Relaxed surfaces of La6Th2Te5O8 (I4/mmm)

Miller indices refer to the conventional cell with roughly a = 4.1 Å, c = 55.3 Å. A slab's termination, or an adsorbate's site, needn't be the most stable one. Unless it was free, the lattice is the bulk crystal's, which may come from another functional.

A (001) slab (6 La, 8 O, 5 Te and 2 Th atoms), relaxed in r2SCAN:
21
Lattice="4.1279 0 0 0 4.1279 0 0 0 40.9838" pbc="T T F"
Te 0 0 7.747
Th 2.064 2.064 9.34
O 2.064 0 10.629
O 0 2.064 10.629
La 0 0 11.812
Te 2.064 2.064 13.908
La 0 0 16.001
O 2.064 0 17.199
O 0 2.064 17.199
La 2.064 2.064 18.397
Te 0 0 20.492
La 2.064 2.064 22.586
O 2.064 0 23.785
O 0 2.064 23.785
La 0 0 24.983
Te 2.064 2.064 27.076
La 0 0 29.172
O 2.064 0 30.355
O 0 2.064 30.355
Th 2.064 2.064 31.644
Te 0 0 33.237

A (118) slab (24 La, 32 O, 20 Te and 8 Th atoms), relaxed in r2SCAN:
84
Lattice="5.8377 0 0 2.9188 29.9526 0 0 0 25.752" pbc="T T F"
Te 5.838 7.319 7.789
Th 2.919 6.058 8.228
La 5.838 28.54 8.296
La 5.838 21.22 8.438
Te 5.838 0.534 8.619
La 5.838 13.922 8.568
Te 2.919 23.163 8.746
O 1.567 4.364 8.808
O 4.271 4.364 8.808
Te 2.919 15.829 8.875
O 4.493 26.961 8.891
O 7.182 26.961 8.891
O 4.492 19.642 9.037
O 7.183 19.642 9.037
Te 2.919 9.26 9.161
O 1.296 12.318 9.211
O 4.542 12.318 9.211
La 2.919 2.596 9.511
La 5.838 25.212 9.662
La 5.838 17.9 9.816
Th 5.838 10.515 9.919
Th 5.838 4.771 10.45
La 2.919 27.342 10.539
La 2.919 20.036 10.686
La 2.919 12.722 10.799
Te 2.919 6.193 11.236
O 1.462 3.003 11.319
O 4.375 3.003 11.319
Te 5.838 29.353 11.436
O 4.387 25.653 11.467
O 7.288 25.653 11.467
O 4.385 18.344 11.615
O 7.29 18.344 11.615
Te 5.838 22.042 11.574
Te 5.838 14.752 11.71
O 1.449 11.075 11.771
O 4.389 11.075 11.771
Te 5.838 7.974 11.912
La 5.838 1.319 12.146
La 2.919 23.984 12.3
La 2.919 16.673 12.45
Th 2.919 9.337 12.525
Th 2.919 3.549 13.227
La 5.838 26.166 13.302
La 5.838 18.855 13.452
La 5.838 11.567 13.606
Te 5.838 4.913 13.84
O 1.449 1.811 13.981
O 4.389 1.811 13.981
Te 2.919 28.087 14.042
O 4.371 24.495 14.137
O 7.304 24.495 14.137
Te 2.919 20.797 14.178
Te 2.919 13.486 14.316
O 4.369 17.186 14.285
O 7.306 17.186 14.285
O 1.462 9.883 14.433
O 4.375 9.883 14.433
Te 2.919 6.693 14.516
La 2.919 0.164 14.953
La 5.838 22.803 15.066
La 5.838 15.496 15.213
Th 5.838 8.116 15.302
Th 5.838 2.371 15.833
La 2.919 24.939 15.936
La 2.919 17.627 16.089
La 2.919 10.291 16.241
O 1.296 0.568 16.541
O 4.542 0.568 16.541
Te 2.919 3.626 16.591
O 4.264 23.196 16.715
O 7.411 23.196 16.715
O 1.567 8.522 16.944
O 4.271 8.522 16.944
O 1.574 15.878 16.861
O 4.264 15.878 16.861
Te 5.838 27.01 16.877
Te 5.838 19.676 17.006
Te 5.838 12.352 17.133
La 2.919 28.917 17.184
La 2.919 21.619 17.314
Th 2.919 6.828 17.524
La 2.919 14.299 17.456
Te 5.838 5.567 17.963

A (101) slab (18 La, 24 O, 15 Te and 6 Th atoms), relaxed in r2SCAN:
63
Lattice="4.1279 0 0 -2.0639 27.6605 0 0 0 27.6764" pbc="T T F"
La 2.064 1.882 8.226
O 0 2.861 8.159
Te 2.064 14.4 8.381
O 0 10.136 8.568
Te 2.064 6.446 8.716
La 2.064 18.06 8.84
Th 2.064 11.081 8.868
O 0 17.205 8.965
La 2.064 22.957 9.362
O 0 23.926 9.376
Te 2.064 27.37 9.773
La 0 4.231 10.112
O 2.064 2.981 10.163
La 0 8.352 10.431
Te 0 20.445 10.361
O 2.064 9.62 10.593
Th 0 15.659 10.669
O 2.064 17.018 10.805
Te 0 12.358 10.897
O 2.064 23.891 11.376
La 0 25.15 11.421
La 2.064 1.638 12.122
O 0 2.859 12.209
O 0 9.389 12.694
Te 2.064 6.179 12.818
Th 2.064 10.648 12.824
Te 2.064 14.324 12.84
O 0 17.087 12.885
La 2.064 18.22 12.905
La 2.064 22.557 13.407
O 0 23.754 13.396
Te 2.064 27.044 13.838
O 2.064 2.674 14.281
La 0 3.871 14.27
La 0 8.208 14.771
O 2.064 9.342 14.792
Te 0 12.104 14.836
Th 0 15.781 14.852
Te 0 20.25 14.858
O 2.064 17.039 14.983
O 2.064 23.569 15.468
La 0 24.79 15.554
La 2.064 1.279 16.256
O 0 2.538 16.3
Te 2.064 14.071 16.78
O 0 9.411 16.872
Th 2.064 10.769 17.007
O 0 16.809 17.084
La 2.064 18.076 17.245
Te 2.064 5.983 17.315
O 0 23.447 17.514
La 2.064 22.197 17.564
Te 2.064 26.719 17.903
O 2.064 2.502 18.301
La 0 3.472 18.315
O 2.064 9.223 18.711
La 0 8.369 18.836
Th 0 15.348 18.808
Te 0 19.983 18.961
O 2.064 16.292 19.108
Te 0 12.028 19.295
O 2.064 23.568 19.517
La 0 24.546 19.451

A (101) slab (30 La, 40 O, 25 Te and 10 Th atoms), relaxed in r2SCAN:
105
Lattice="4.1279 0 0 -2.0639 27.6605 0 0 0 35.9092" pbc="T T F"
O 0 2.809 8.029
La 2.064 1.848 8.11
Te 2.064 6.453 8.491
O 0 10.245 8.517
Te 2.064 14.483 8.496
Th 2.064 11.166 8.876
La 2.064 18.003 8.961
O 0 17.206 9.146
O 0 23.888 9.446
La 2.064 22.933 9.451
Te 2.064 27.323 9.719
O 2.064 2.972 10.023
La 0 4.236 9.979
La 0 8.327 10.255
O 2.064 9.615 10.504
Te 0 20.448 10.573
Th 0 15.652 10.861
Te 0 12.354 10.982
O 2.064 17.002 10.955
O 2.064 23.91 11.445
La 0 25.183 11.461
La 2.064 1.657 11.992
O 0 2.835 12.086
Te 2.064 6.061 12.447
O 0 9.278 12.571
Th 2.064 10.511 12.786
Te 2.064 14.306 13.04
O 0 17.114 12.998
La 2.064 18.241 12.989
La 2.064 22.625 13.467
O 0 23.791 13.478
Te 2.064 27.027 13.812
O 2.064 2.638 14.163
La 0 3.838 14.206
La 0 7.867 14.527
O 2.064 9.055 14.658
Te 0 11.85 14.938
Th 0 15.824 15.038
O 2.064 17.126 15.054
Te 0 20.361 15.08
O 2.064 23.652 15.549
La 0 24.858 15.647
La 2.064 1.301 16.109
O 0 2.471 16.226
Te 2.064 5.688 16.585
O 0 8.862 16.726
Th 2.064 10.144 16.813
Te 2.064 14.225 17.013
O 0 17.056 17.113
La 2.064 18.224 17.179
La 2.064 22.327 17.558
O 0 23.504 17.611
Te 2.064 26.736 17.955
O 2.064 2.308 18.299
La 0 3.486 18.351
La 0 7.588 18.73
O 2.064 8.757 18.797
Te 0 11.587 18.896
Th 0 15.669 19.096
O 2.064 16.951 19.183
Te 0 20.125 19.324
O 2.064 23.341 19.683
La 0 24.512 19.8
La 2.064 0.954 20.262
O 0 2.16 20.36
Te 2.064 5.452 20.829
O 0 8.686 20.855
Th 2.064 9.989 20.871
Te 2.064 13.963 20.971
O 0 16.758 21.251
La 2.064 17.945 21.382
La 2.064 21.975 21.703
O 0 23.174 21.747
Te 2.064 26.446 22.097
O 2.064 2.021 22.431
La 0 3.187 22.442
La 0 7.572 22.921
O 2.064 8.698 22.911
Te 0 11.506 22.87
Th 0 15.301 23.123
O 2.064 16.535 23.338
Te 0 19.752 23.462
O 2.064 22.978 23.823
La 0 24.156 23.917
La 2.064 0.63 24.448
O 0 1.902 24.464
Te 2.064 13.459 24.927
O 0 8.811 24.954
Th 2.064 10.161 25.049
Te 2.064 5.364 25.336
O 0 16.198 25.405
La 2.064 17.485 25.654
La 2.064 21.576 25.931
O 0 22.84 25.886
Te 2.064 26.15 26.191
O 2.064 1.925 26.463
La 0 2.879 26.458
O 2.064 8.607 26.763
La 0 7.809 26.949
Th 0 14.647 27.034
Te 0 11.329 27.413
O 2.064 15.567 27.392
Te 0 19.359 27.418
La 0 23.965 27.799
O 2.064 23.003 27.88

A (107) slab (18 La, 24 O, 15 Te and 6 Th atoms), relaxed in r2SCAN with the first 25 atoms held:
63
Lattice="4.1279 0 0 -2.0639 31.138 0 0 0 26.5162" pbc="T T F"
La 0 0.146 11.337
O 0 22.476 11.383
Te 0 9.31 11.477
Te 0 18.602 11.684
O 0 5.868 12.004
O 0 14.736 11.989
La 0 28.206 12.054
La 2.064 15.787 12.539
Th 2.064 7.017 12.606
O 2.064 29.266 12.61
Te 2.064 25.392 12.91
Th 0 12.629 13.215
O 2.064 21.518 13.211
La 0 3.859 13.281
O 2.064 4.91 13.832
O 2.064 13.779 13.817
La 0 22.579 13.767
Te 2.064 1.044 14.137
Te 2.064 10.336 14.344
O 0 28.308 14.438
La 2.064 19.5 14.484
O 0 20.561 15.04
La 2.064 29.369 14.993
Te 0 7.395 15.133
Te 0 16.687 15.341
Te 0 11.333 7.708
Te 0 20.127 8.23
O 0 7.902 8.498
O 0 16.343 8.466
La 0 29.921 8.619
La 2.064 17.624 8.837
Th 2.064 9.038 8.984
O 2.064 30.863 8.972
Te 2.064 27.342 9.296
Th 0 14.489 9.624
La 0 5.844 9.679
O 2.064 23.528 9.676
O 2.064 15.517 10.135
La 0 24.433 10.077
O 2.064 6.842 10.205
Te 2.064 3.095 10.556
Te 2.064 12.169 10.7
La 2.064 21.439 10.685
O 0 30.257 10.852
O 0 12.715 15.653
O 0 4.09 15.759
La 0 26.258 15.795
Th 2.064 5.162 16.204
La 2.064 13.505 16.225
O 2.064 27.362 16.275
Te 2.064 23.452 16.679
La 0 2.044 16.939
Th 0 10.316 16.865
O 2.064 19.768 16.889
O 2.064 3.169 17.338
La 0 20.865 17.306
O 2.064 11.475 17.371
Te 0 30.425 17.811
La 2.064 17.828 17.991
Te 2.064 8.078 18.126
O 0 26.834 18.171
O 0 18.708 18.548
La 2.064 27.767 18.472

A (114) slab (24 La, 32 O, 20 Te and 8 Th atoms), relaxed in r2SCAN:
84
Lattice="5.8377 0 0 2.9188 28.1943 0 0 0 28.6876" pbc="T T F"
O 3.806 9.999 8.183
La 5.864 4.649 8.503
Te 2.944 6.582 8.511
La 5.607 8.937 8.917
Te 5.966 12.393 9.232
O 1.367 3.205 9.384
O 4.523 3.205 9.382
Th 3.016 11.234 9.654
Te 3.062 14.876 9.916
O 6.81 17.589 9.878
La 2.942 25.611 10.038
Te 5.861 27.601 9.96
La 5.863 1.614 10.455
O 1.494 9.591 10.617
Th 5.963 15.882 10.689
O 4.455 9.552 10.782
La 2.944 3.875 10.93
O 4.286 24.18 10.934
O 7.437 24.18 10.934
La 2.695 18.315 11.085
Te 5.849 6.096 11.414
Te 5.848 20.475 11.643
La 2.914 8.009 11.786
La 2.942 22.605 12.034
O 1.478 2.392 12.141
O 4.408 2.391 12.14
O 4.422 16.92 12.262
Th 5.926 10.43 12.383
O 7.373 16.877 12.433
La 5.861 24.884 12.466
Te 3.007 11.965 12.706
Te 2.942 27.047 12.946
Te 5.927 13.856 13.103
La 2.942 0.892 13.273
O 1.482 8.91 13.477
Th 3.011 15.382 13.472
O 4.403 8.894 13.553
O 4.388 23.415 13.719
O 7.333 23.415 13.719
La 5.861 3.228 13.854
La 5.83 17.845 13.995
Te 2.927 5.408 14.245
Te 2.927 19.765 14.442
La 5.83 7.328 14.692
La 5.861 21.945 14.834
O 1.496 1.758 14.969
O 4.388 1.758 14.968
O 4.403 16.279 15.135
Th 3.011 9.791 15.215
O 7.319 16.262 15.211
La 2.942 24.281 15.415
Te 5.927 11.316 15.585
Te 5.861 26.32 15.742
Te 3.007 13.208 15.981
La 5.861 0.288 16.222
O 1.535 8.296 16.254
Th 5.926 14.743 16.304
O 4.422 8.252 16.426
O 4.408 22.781 16.547
O 7.315 22.781 16.547
La 2.942 2.568 16.654
La 2.914 17.164 16.902
Te 5.848 4.697 17.045
Te 5.849 19.077 17.274
La 2.695 6.858 17.603
O 1.599 0.992 17.753
O 4.286 0.993 17.754
La 2.944 21.298 17.757
O 4.455 15.62 17.905
Th 5.963 9.291 17.998
O 7.332 15.581 18.071
La 5.863 23.558 18.233
La 5.861 27.756 18.65
Te 2.942 25.766 18.727
O 0.972 7.583 18.81
Te 3.062 10.296 18.772
Th 3.016 13.939 19.034
O 4.523 21.968 19.305
O 7.204 21.968 19.303
Te 5.966 12.78 19.456
La 5.607 16.235 19.771
Te 2.944 18.59 20.177
La 5.864 20.524 20.184
O 3.806 15.173 20.505

A (107) slab (36 La, 48 O, 30 Te and 12 Th atoms), relaxed in r2SCAN with the first 52 atoms held:
126
Lattice="8.2557 0 0 -2.0639 31.138 0 0 0 26.6099" pbc="T T F"
O 0 1.959 11.176
O 4.128 1.959 11.176
Th 2.064 10.848 11.172
Th 6.192 10.848 11.172
Te 2.064 29.223 11.477
Te 6.192 29.223 11.477
La 0 7.69 11.848
La 4.128 7.69 11.848
Th 0 16.46 11.781
Th 4.128 16.46 11.781
O 2.064 25.349 11.777
O 6.192 25.349 11.777
La 0 26.409 12.333
La 4.128 26.409 12.333
O 2.064 8.741 12.398
O 6.192 8.741 12.398
O 2.064 17.609 12.383
O 6.192 17.609 12.383
Te 2.064 4.874 12.703
Te 6.192 4.874 12.703
Te 2.064 14.167 12.91
Te 6.192 14.167 12.91
O 2.064 1.001 13.004
O 6.192 1.001 13.004
La 2.064 23.331 13.05
La 6.192 23.331 13.05
La 0 2.062 13.56
La 4.128 2.062 13.56
O 0 24.391 13.606
O 4.128 24.391 13.606
Te 0 11.225 13.7
Te 4.128 11.225 13.7
Te 0 20.518 13.907
Te 4.128 20.518 13.907
O 0 7.783 14.226
O 4.128 7.783 14.226
O 0 16.652 14.212
O 4.128 16.652 14.212
La 0 30.121 14.277
La 4.128 30.121 14.277
O 0 0.043 14.832
O 4.128 0.043 14.832
Th 2.064 8.932 14.829
Th 6.192 8.932 14.829
La 2.064 17.702 14.762
La 6.192 17.702 14.762
Te 2.064 27.307 15.133
Te 6.192 27.307 15.133
Th 0 14.544 15.438
Th 4.128 14.544 15.438
O 2.064 23.433 15.434
O 6.192 23.433 15.434
Te 6.192 30.798 7.972
O 6.192 27.023 8.221
O 2.064 27.246 8.245
La 0 9.539 8.422
La 4.128 9.548 8.42
Th 0 18.587 8.492
Th 4.128 18.587 8.492
La -0.092 28.129 8.706
La 4.22 28.129 8.706
O 2.064 19.496 8.771
O 6.192 19.498 8.772
O 2.063 10.19 8.943
O 6.193 10.19 8.944
Te 2.064 16.187 8.973
Te 6.192 16.187 8.972
Te 2.061 6.7 9.095
Te 6.195 6.7 9.095
O 2.079 2.976 9.451
O 6.177 2.976 9.451
La 6.192 25.056 9.5
La 2.064 25.176 9.475
Te 0 12.909 9.748
Te 4.128 12.904 9.74
La 0 3.974 9.762
La 4.128 4.002 9.873
O -0.007 26.172 9.95
O 4.135 26.172 9.95
Te 0.014 22.443 10.221
Te 4.113 22.443 10.221
La 2.022 0.982 10.579
La 6.234 0.982 10.579
O 0.001 9.631 10.667
O 4.127 9.629 10.666
O 0 18.685 10.652
O 4.128 18.685 10.652
La 2.064 19.78 11.277
La 6.192 19.782 11.276
La 0 5.613 15.333
La 4.128 5.61 15.334
O 2.063 15.762 15.943
O 6.192 15.764 15.944
O 2.064 6.708 15.958
O 6.191 6.708 15.958
La 0.042 24.411 16.031
La 4.086 24.411 16.031
Te 2.05 2.949 16.389
Te 6.206 2.949 16.389
La 6.192 21.391 16.737
O 0.007 30.358 16.66
O 4.12 30.358 16.66
La 2.064 21.419 16.848
Te 2.064 12.483 16.862
Te 6.192 12.489 16.87
La 0 0.216 17.135
La 4.128 0.336 17.11
O -0.015 22.416 17.159
O 4.142 22.416 17.159
Te 0.003 18.693 17.515
Te 4.125 18.693 17.515
Te 0 9.206 17.637
Te 4.128 9.205 17.638
O 0.001 15.202 17.667
O 4.127 15.202 17.666
O 0 5.896 17.839
O 4.128 5.894 17.838
La 0.092 28.401 17.904
La 4.036 28.401 17.904
Th 2.064 6.806 18.118
Th 6.192 6.805 18.118
La 6.192 15.844 18.19
La 2.064 15.853 18.188
O 6.192 29.284 18.365
O 2.064 29.507 18.389
Te 2.064 25.732 18.638
